Crystal record: P8S9 (R-3m)

This crystal was modelled from Sb8S9 (R-3m; itself a constructed crystal) by replacing Sb by P.

VASP relaxed the cell in r2SCAN+D3(BJ), with PBE PAW potentials (P, S), a 450 eV cutoff, Gaussian smearing of 0.02 eV. That geometry also served for the hybrid HSE06+D3(BJ) (VASP). A copy was also relaxed with rev-vdW-DF2 (VASP).

Computing times, on virtual CPUs of a shared Intel Xeon server
Method | k-points | One run
r2SCAN+D3(BJ) (VASP) | 7×7×7 | 4.4 min on 4 CPUs
rev-vdW-DF2 (VASP) | 7×7×7 | 3.1 min on 4 CPUs
HSE06+D3(BJ) (VASP) | 4×4×4 | 7.9 min on 16 CPUs
One run is the wall time to compute the 17-atom cell from scratch, at fixed geometry with those k-points, plus any analysis of its bands, orbitals and charges, which differs between methods.

A machine-learned potential finds that this structure, once disturbed, distorts and gains at least 47 meV per atom. The formation energy's elemental references include orthorhombic P and the S8 molecule.

The crystal is trigonal (R-3m). Its primitive cell in extended XYZ format, in Å:
17
Lattice="0 0 -3.4064 -2.95 0 -1.7032 0.9833 30.7847 1.7032" pbc="T T T"
S 0 0 0
S 0 5.927 0
S -1.967 24.858 -3.406
S 0 21.982 0
S -1.967 8.803 -3.406
S 0 27.906 0
S -1.967 2.878 -3.406
S -0.983 11.683 -1.703
S -0.983 19.102 -1.703
P 0 10.376 0
P -1.967 20.408 -3.406
P 0 15.984 0
P -1.967 14.801 -3.406
P -0.983 1.574 -1.703
P -0.983 29.211 -1.703
P -0.983 7.23 -1.703
P -0.983 23.555 -1.703

Method | Band gap (eV) | Formation energy (eV/atom) | Volume per atom (Å³) | Harmonic-mean electron mass (m_e)
r2SCAN+D3(BJ) | 0.33 | 0.038 | 18.20 | 0.910
HSE06+D3(BJ) | 0.69 | n/a | n/a | n/a
rev-vdW-DF2 | 0.16 | −0.050 | 18.30 | n/a

In r2SCAN+D3(BJ) the valence edge is mainly S p and P p; the conduction edge is mainly P p.

In r2SCAN+D3(BJ) it is unstable against its elements.